Relaxed structures: amorphous C95H5 at 2.406 g/cm³

A learned potential made each cell by melting and quenching, and DFT then relaxed it at 0 K.

A cell of the glass, at a fixed density (C100H6), relaxed in r2SCAN+rVV10:
106
Lattice="9.4096 0 0 0 9.4096 0 0 0 9.4096" pbc="T T T"
C 8.027 1.886 0.171
C 2.215 8.553 0.167
C 2.442 3.201 0.347
C 8.587 7.523 0.342
C 4.008 1.459 0.381
C 0.285 6.718 0.428
C 5.59 8.718 0.479
C 1.299 3.982 0.696
C 3.733 6.523 0.843
C 4.865 0.459 0.888
C 0.561 0.969 0.879
C 6.142 5.021 0.907
C 7.381 4.415 0.962
C 1.588 0.07 1.052
C 2.911 7.649 1.068
C 3.407 2.483 1.196
C 8.334 2.4 1.528
C 7.832 7.811 1.499
C 6.585 8.452 1.465
C 0.585 6.113 1.701
C 1.193 4.846 1.831
C 0.065 1.757 1.95
C 4.277 5.975 2.019
C 7.834 3.609 2.073
C 5.473 5.229 2.096
C 5.367 0.777 2.151
C 1.952 9.246 2.431
C 3.824 2.549 2.542
C 2.737 8.115 2.456
C 6.369 9.325 2.544
C 8.533 7.764 2.755
C 4.958 1.802 2.924
C 0.138 6.754 2.887
C 0.966 1.901 3.054
C 1.467 4.373 3.084
C 4.036 6.444 3.322
C 1.681 2.994 3.366
C 8.041 4.058 3.365
C 6.02 5.294 3.419
C 1.597 0.665 3.503
C 7.171 0.129 3.649
C 3.339 7.586 3.621
C 3.082 2.86 3.68
C 8.27 8.676 3.768
C 7.345 5.155 3.929
H 8.697 3.481 4.005
C 5.597 1.943 4.154
C 1.328 5.139 4.214
C 5.054 5.978 4.15
C 0.546 6.256 4.158
C 6.773 1.226 4.478
H 8.941 8.717 4.605
C 1.906 0.605 4.89
C 3.606 2.894 4.944
C 7.749 6.03 5.05
C 3.526 8.155 4.976
C 5.008 2.761 5.108
H 1.521 4.674 5.164
C 9.126 6.507 5.349
C 5.397 6.671 5.26
C 7.533 1.767 5.507
C 2.659 9.071 5.596
C 1.62 1.796 5.738
C 6.729 6.698 5.691
C 4.708 7.795 5.695
C 8.722 1.189 6.023
C 2.651 2.689 5.962
H 2.441 6.027 5.965
C 7.156 3.002 6.117
C 5.769 3.299 6.125
C 0.345 2.108 6.204
C 9.405 7.217 6.506
C 6.879 7.825 6.512
C 5.641 8.533 6.572
C 0.061 3.408 6.718
C 8.797 0.043 6.86
C 8.078 3.727 6.9
C 5.186 4.211 7.032
C 2.495 6.426 6.967
C 8.242 8.027 7.038
C 2.59 3.556 7.138
C 3.811 4.543 7.148
C 2.817 9.216 7.1
C 1.169 4.148 7.183
C 5.273 0.346 7.259
C 1.337 7.256 7.444
C 3.934 0.677 7.476
C 3.498 5.819 7.739
C 6.219 1.135 7.945
C 7.501 4.478 7.963
C 6.1 4.763 7.966
C 2.079 8.516 8.036
C 9.051 0.139 8.191
C 0.822 5.043 8.233
C 2.713 2.732 8.408
C 3.577 1.649 8.465
C 0.865 6.346 8.555
C 8.263 8.311 8.558
C 6.907 1.729 8.776
H 7.283 8.746 8.75
C 4.207 5.964 9.006
H 5.435 8.131 9.001
C 5.487 5.34 9.093
C 9.146 1.141 9.177
C 0.182 4.235 9.209
C 8.196 4.408 9.221

A cell of the glass, at a fixed density (C99H6), relaxed in r2SCAN+rVV10:
105
Lattice="9.3783 0 0 0 9.3783 0 0 0 9.3783" pbc="T T T"
C 6.227 5.475 0.097
C 4.703 7.451 0.219
H 4.849 8.535 0.177
C 6.042 6.803 0.431
C 6.057 2.385 0.533
C 3.632 1.966 0.747
C 7.24 4.635 0.69
C 7.212 3.234 0.905
C 8.534 5.066 1.086
C 9.04 6.345 1.132
C 4.868 2.336 1.28
C 1.056 6.486 1.282
C 8.388 7.583 1.298
C 1.339 7.808 1.329
C 8.506 2.833 1.364
C 0.003 3.981 1.422
C 6.92 7.525 1.425
C 2.416 2.095 1.546
C 0.131 8.583 1.479
H 5.07 0.328 1.641
C 3.852 7.228 1.591
C 2.666 8.119 1.557
C 1.985 5.53 1.696
C 0.365 0.548 1.795
C 1.792 0.897 1.813
C 1.377 4.257 1.835
C 2.916 9.367 1.942
C 8.642 1.551 2.039
C 3.392 5.861 1.979
C 2.355 3.343 2.167
C 4.399 0.067 2.461
C 6.271 7.713 2.629
C 3.595 3.661 2.691
C 4.203 4.935 2.674
C 4.763 7.932 2.699
C 4.66 2.595 2.767
C 7.791 1.418 3.101
C 5.805 3.352 3.246
C 5.627 4.748 3.232
C 4.567 1.13 3.532
C 6.779 5.524 3.691
H 4.367 7.601 3.66
C 6.963 7.044 3.848
C 6.813 2.489 3.855
C 8.544 7.447 4.136
C 8.995 8.75 4.238
C 8.172 0.593 4.297
C 7.815 4.772 4.253
C 7.785 3.397 4.498
C 0.22 6.512 4.451
C 0.965 9.062 4.548
C 5.851 1.346 4.621
C 9.161 5.202 4.56
C 3.603 0.9 4.785
C 1.14 1.091 4.789
C 1.622 6.796 4.789
C 1.983 8.166 4.835
C 6.852 0.34 4.938
C 9.258 1.634 4.871
C 2.383 1.764 4.912
C 9.053 2.985 4.898
C 0.606 4.127 4.905
C 6.177 7.346 5.102
C 2.009 4.275 5.172
C 2.593 5.686 5.16
C 2.787 3.067 5.277
C 3.139 8.934 5.387
C 3.899 6.012 5.452
H 4.884 3.669 5.637
C 4.689 1.458 5.725
C 6.43 8.558 5.658
C 5.002 6.724 5.844
C 4.164 2.945 6.003
H 6.329 4.482 6.246
C 3.441 8.954 6.723
C 4.734 0.429 6.961
C 5.908 8.672 7.031
C 5.124 7.323 7.17
C 6.581 4.77 7.261
C 3.678 3.378 7.379
C 8.013 4.838 7.546
C 9.086 5.864 7.583
C 0.073 7.264 7.579
C 8.602 3.562 7.739
C 1.653 7.245 7.732
C 2.901 7.963 7.666
C 8.742 8.59 7.678
C 7.364 9.18 7.697
C 0.63 3.743 7.826
C 0.92 5.086 7.816
C 8.345 2.125 7.904
C 0.377 0.171 7.961
C 7.255 1.205 8.016
C 0.243 1.521 7.991
C 2.673 2.426 7.971
C 1.313 2.522 7.975
C 4.193 4.58 7.996
C 2.025 5.889 8.012
H 1.373 9.206 8.148
C 4.795 1.188 8.218
C 5.635 4.857 8.211
C 3.399 5.703 8.217
C 4.062 7.083 8.231
C 6.024 1.606 8.709
C 3.583 1.618 8.778

A cell of the glass, at a fixed density (C100H6), relaxed in r2SCAN+rVV10:
106
Lattice="9.4096 0 0 0 9.4096 0 0 0 9.4096" pbc="T T T"
C 8.56 7.926 0.134
H 6.833 2.595 0.21
C 7.036 6.009 0.156
C 8.963 0.75 0.375
C 8.365 6.573 0.411
C 4.714 5.754 0.746
C 2.717 3.921 0.821
C 0.007 8.838 0.788
C 3.533 1.648 0.867
C 9.261 5.711 1.013
C 5.982 6.378 1.032
C 3.583 8.635 1.221
C 2.374 5.305 1.254
C 1.199 6.073 1.364
C 3.497 6.135 1.407
C 8.913 4.451 1.526
C 3.136 2.843 1.585
C 3.557 0.518 1.716
C 7.878 3.564 1.773
C 3.134 7.449 1.995
C 0.668 8.526 2.005
C 1.53 7.319 2.109
C 6.588 3.888 2.279
C 8.511 2.362 2.446
C 6.167 6.521 2.541
C 7.742 1.237 2.745
C 6.299 1.492 2.748
C 5.873 2.808 2.725
C 0.288 4.133 2.675
C 5.97 5.097 2.872
C 3.391 2.534 3.097
C 0.294 2.77 3.077
C 5.363 0.62 3.19
C 3.813 0.81 3.154
C 0.155 8.954 3.246
C 8.293 0.163 3.439
H 8.943 5.985 3.367
C 0.294 5.227 3.533
C 4.726 3.165 3.551
C 4.857 4.621 3.553
C 5.973 7.441 3.555
C 3.123 7.561 3.595
C 1.671 7.083 3.7
C 5.907 8.936 3.972
C 3.786 5.284 4.083
C 1.494 5.615 4.095
C 2.45 3.091 4.23
C 2.51 4.685 4.163
C 3.359 8.977 4.203
C 1.061 2.506 4.296
C 3.97 6.619 4.283
C 0.833 8.223 4.409
C 7.377 9.286 4.599
C 5.195 7.101 4.839
C 4.721 8.635 4.964
C 4.665 2.933 5.059
C 2.054 8.938 5.092
C 9.13 7.798 5.38
C 0.537 2.153 5.502
C 3.289 2.771 5.455
C 7.857 8.205 5.46
C 7.429 1.076 5.569
C 8.443 2.111 5.611
C 6.799 4.072 5.741
C 7.044 5.442 5.779
C 8.042 3.373 5.934
C 5.525 3.403 5.96
C 8.44 5.61 6.123
C 5.993 6.497 6.069
C 9.341 6.643 6.173
C 4.663 9.046 6.34
C 8.989 4.347 6.356
H 3.353 6.609 6.429
C 2.243 8.78 6.449
C 6.815 7.792 6.491
C 6.573 1.011 6.627
C 2.819 2.662 6.705
C 1.3 2.679 6.837
C 0.79 4.126 6.937
C 6 9.08 6.88
C 1.07 6.542 6.954
C 3.532 9.274 7.007
C 5.114 5.757 7.122
C 3.763 5.937 7.161
C 1.706 7.76 7.306
C 5.322 3.165 7.441
C 1.511 5.247 7.392
C 6.287 2.006 7.694
C 2.828 5.156 7.867
C 6.715 8.307 7.871
C 3.733 2.771 7.955
C 0.852 2.073 8.071
C 5.618 4.598 8.108
H 7.853 4.678 8.16
H 2.095 7.76 8.313
C 3.655 0.222 8.412
C 6.939 5.054 8.587
C 3.358 4.07 8.819
H 3.835 7.556 8.816
C 3.645 1.54 8.876
C 6.894 1.805 8.874
C 7.536 8.711 8.868
C 0.365 1.673 9.114
C 7.676 0.669 9.234
C 4.64 4.755 9.199
C 3.717 8.53 9.265
